Relaxed point defects in Nb6CaHf8Zr12N27 (Fm-3m)

Each is one defect in a periodic cell, named by the atoms that it adds and removes. Nearby atoms may have rearranged, and its site needn't be the most stable one. Unless it was free, the lattice is the bulk crystal's, which may come from another functional.

One N vacancy (CaHf8N26Nb6Zr12), relaxed in PBEsol:
53
Lattice="6.7562 0 -6.7562 -6.7562 -6.7562 0 0 6.7562 -6.7562" pbc="T T T"
Nb 0 0 -11.362
Hf 2.211 2.211 -11.302
Hf 4.545 4.545 -11.302
N 4.465 2.291 -11.221
N 2.291 4.465 -11.221
N 0 0 -9.098
Zr 0 -2.241 -8.997
Zr -2.241 0 -8.997
Zr 2.241 0 -8.997
Zr 0 2.241 -8.997
Hf 4.545 2.211 -8.967
N 2.291 2.291 -9.048
Hf 2.211 4.545 -8.967
N 4.465 4.465 -9.048
Nb 0 -4.606 -6.756
N 0 -2.341 -6.756
Zr -2.241 -2.241 -6.756
Zr 2.241 -2.241 -6.756
Nb -4.606 0 -6.756
N -2.341 0 -6.756
Ca 0 0 -6.756
N 2.341 0 -6.756
Nb 4.606 0 -6.756
Zr -2.241 2.241 -6.756
Zr 2.241 2.241 -6.756
N 4.52 2.236 -6.756
N 0 2.341 -6.756
N 2.236 4.52 -6.756
Nb 0 4.606 -6.756
N -4.465 -4.465 -4.465
Hf -2.211 -4.545 -4.545
N 0 -4.52 -4.52
N -2.291 -2.291 -4.465
Hf -4.545 -2.211 -4.545
Zr 0 -2.241 -4.515
N -4.52 0 -4.52
Zr -2.241 0 -4.515
Zr 2.241 0 -4.515
N 4.52 0 -4.52
Zr 0 2.241 -4.515
N 0 4.52 -4.52
N 0 0 -4.415
N -2.291 -4.465 -2.291
N -4.465 -2.291 -2.291
Hf -4.545 -4.545 -2.211
Hf -2.211 -2.211 -2.211
N 0 -2.236 -2.236
N -2.236 0 -2.236
Nb 0 0 -2.15
N 2.236 0 -2.236
N 0 2.236 -2.236
N -4.52 -4.52 0
N -2.236 -2.236 0
